Relaxed structures from a DFT study of La on Rh's site at the coherent twin boundary on (111) in Rh (Fm-3m)

They can include metastable forms and reference structures, such as a clean host or a free molecule. Learned potentials proposed many of the starting structures, and made any amorphous part.

A guest at one site (LaRh191), relaxed in r2SCAN:
192
Lattice="8.0634 -4.6554 0 0 9.3109 0 0 0 35.1183" pbc="T T T"
Rh 4.032 -2.328 -0.002
Rh 6.681 -2.261 -0.002
La 0 0 -0.002
Rh 2.764 0 -0.002
Rh 5.376 0 -0.002
Rh 4.032 2.328 -0.002
Rh 6.681 2.261 -0.002
Rh 1.382 2.394 -0.002
Rh 0 4.655 -0.002
Rh 2.688 4.655 -0.002
Rh 5.299 4.655 -0.002
Rh 1.382 6.917 -0.002
Rh 5.387 -3.11 2.201
Rh 4.043 -0.783 2.216
Rh 6.72 -0.763 2.216
Rh 2.676 1.545 2.201
Rh 5.364 1.546 2.216
Rh 1.343 3.892 2.216
Rh 4.021 3.872 2.216
Rh 0 6.221 2.201
Rh 2.699 6.201 2.216
Rh 1.389 -0.802 2.294
Rh 0 1.604 2.294
Rh 6.674 3.853 2.294
Rh 6.717 -3.878 4.431
Rh 5.383 -1.553 4.412
Rh 1.346 0.777 4.431
Rh 4.027 0.77 4.412
Rh 6.717 0.783 4.412
Rh 2.681 3.102 4.412
Rh 1.346 5.438 4.412
Rh 4.036 5.426 4.412
Rh 0 7.757 4.431
Rh 2.712 -1.566 4.452
Rh 0 3.132 4.452
Rh 5.351 3.09 4.452
Rh 4.034 -2.329 6.602
Rh 6.718 -2.328 6.61
Rh 0 0 6.607
Rh 2.689 0.001 6.61
Rh 5.376 0 6.601
Rh 1.345 2.328 6.61
Rh 4.029 2.326 6.602
Rh 6.72 2.327 6.61
Rh 0 4.658 6.602
Rh 2.688 4.655 6.601
Rh 5.375 4.656 6.61
Rh 1.343 6.982 6.61
Rh 5.377 -3.104 8.799
Rh 1.345 -0.776 8.801
Rh 4.034 -0.777 8.801
Rh 6.72 -0.774 8.801
Rh 0 1.553 8.801
Rh 2.687 1.551 8.799
Rh 5.374 1.551 8.801
Rh 1.344 3.882 8.801
Rh 4.03 3.878 8.801
Rh 6.719 3.879 8.801
Rh 0 6.209 8.799
Rh 2.69 6.206 8.801
Rh 4.032 -2.328 10.995
Rh 6.72 -2.327 10.995
Rh 0 0 10.994
Rh 2.688 -0.001 10.995
Rh 5.376 0 10.994
Rh 1.344 2.328 10.995
Rh 4.031 2.328 10.995
Rh 6.719 2.328 10.995
Rh 0 4.656 10.995
Rh 2.688 4.655 10.994
Rh 5.375 4.655 10.995
Rh 1.345 6.983 10.995
Rh 6.72 -3.88 13.176
Rh 2.688 -1.552 13.177
Rh 5.375 -1.552 13.176
Rh 1.344 0.776 13.176
Rh 4.032 0.776 13.176
Rh 6.72 0.776 13.176
Rh 0 3.104 13.177
Rh 2.688 3.104 13.176
Rh 5.376 3.104 13.177
Rh 1.344 5.431 13.176
Rh 4.031 5.431 13.176
Rh 0 7.759 13.176
Rh 5.376 -3.104 15.367
Rh 1.344 -0.776 15.367
Rh 4.032 -0.776 15.367
Rh 6.72 -0.776 15.367
Rh 0 1.552 15.367
Rh 2.688 1.552 15.367
Rh 5.375 1.552 15.367
Rh 1.344 3.88 15.367
Rh 4.032 3.879 15.367
Rh 6.719 3.879 15.367
Rh 0 6.207 15.367
Rh 2.688 6.207 15.367
Rh 4.032 -2.328 17.557
Rh 6.72 -2.328 17.557
Rh 0 0 17.557
Rh 2.688 0 17.557
Rh 5.376 0 17.557
Rh 1.344 2.328 17.557
Rh 4.032 2.328 17.557
Rh 6.72 2.328 17.557
Rh 0 4.655 17.557
Rh 2.688 4.655 17.557
Rh 5.376 4.655 17.557
Rh 1.344 6.983 17.557
Rh 6.719 -3.879 19.747
Rh 2.688 -1.552 19.746
Rh 5.375 -1.552 19.747
Rh 1.344 0.776 19.747
Rh 4.032 0.776 19.747
Rh 6.72 0.776 19.747
Rh 0 3.103 19.746
Rh 2.688 3.103 19.747
Rh 5.376 3.104 19.746
Rh 1.344 5.431 19.747
Rh 4.032 5.432 19.747
Rh 0 7.759 19.747
Rh 5.376 -3.104 21.937
Rh 1.344 -0.776 21.938
Rh 4.032 -0.776 21.938
Rh 6.72 -0.776 21.938
Rh 0 1.552 21.938
Rh 2.688 1.552 21.937
Rh 5.375 1.552 21.938
Rh 1.344 3.88 21.938
Rh 4.031 3.879 21.938
Rh 6.72 3.88 21.938
Rh 0 6.207 21.937
Rh 2.688 6.207 21.938
Rh 4.031 -2.328 24.119
Rh 6.719 -2.328 24.118
Rh 0 0 24.12
Rh 2.688 0.001 24.118
Rh 5.376 0 24.12
Rh 1.345 2.328 24.118
Rh 4.032 2.328 24.119
Rh 6.72 2.327 24.118
Rh 0 4.655 24.119
Rh 2.688 4.655 24.12
Rh 5.375 4.656 24.118
Rh 1.344 6.982 24.118
Rh 6.719 -3.879 26.312
Rh 2.687 -1.551 26.315
Rh 5.374 -1.551 26.313
Rh 1.345 0.776 26.312
Rh 4.034 0.777 26.313
Rh 6.72 0.774 26.313
Rh 0 3.102 26.315
Rh 2.69 3.105 26.313
Rh 5.377 3.104 26.315
Rh 1.344 5.429 26.313
Rh 4.03 5.433 26.313
Rh 0 7.758 26.312
Rh 4.029 -2.326 28.512
Rh 6.72 -2.327 28.504
Rh 0 0 28.506
Rh 2.689 -0.001 28.504
Rh 5.376 0 28.513
Rh 1.343 2.329 28.504
Rh 4.034 2.329 28.512
Rh 6.718 2.328 28.504
Rh 0 4.653 28.512
Rh 2.688 4.655 28.513
Rh 5.375 4.654 28.504
Rh 1.345 6.983 28.504
Rh 5.351 -3.09 30.662
Rh 1.346 -0.777 30.683
Rh 4.027 -0.77 30.702
Rh 6.717 -0.783 30.702
Rh 0 1.554 30.683
Rh 2.712 1.566 30.662
Rh 5.383 1.553 30.702
Rh 1.346 3.873 30.702
Rh 4.036 3.885 30.702
Rh 6.717 3.878 30.683
Rh 0 6.179 30.662
Rh 2.681 6.209 30.702
Rh 6.674 -3.853 32.82
Rh 1.389 0.802 32.82
Rh 0 7.707 32.82
Rh 2.676 -1.545 32.913
Rh 5.364 -1.546 32.897
Rh 4.043 0.783 32.897
Rh 6.72 0.763 32.897
Rh 0 3.09 32.913
Rh 2.699 3.109 32.897
Rh 5.387 3.11 32.913
Rh 1.343 5.418 32.897
Rh 4.021 5.438 32.897
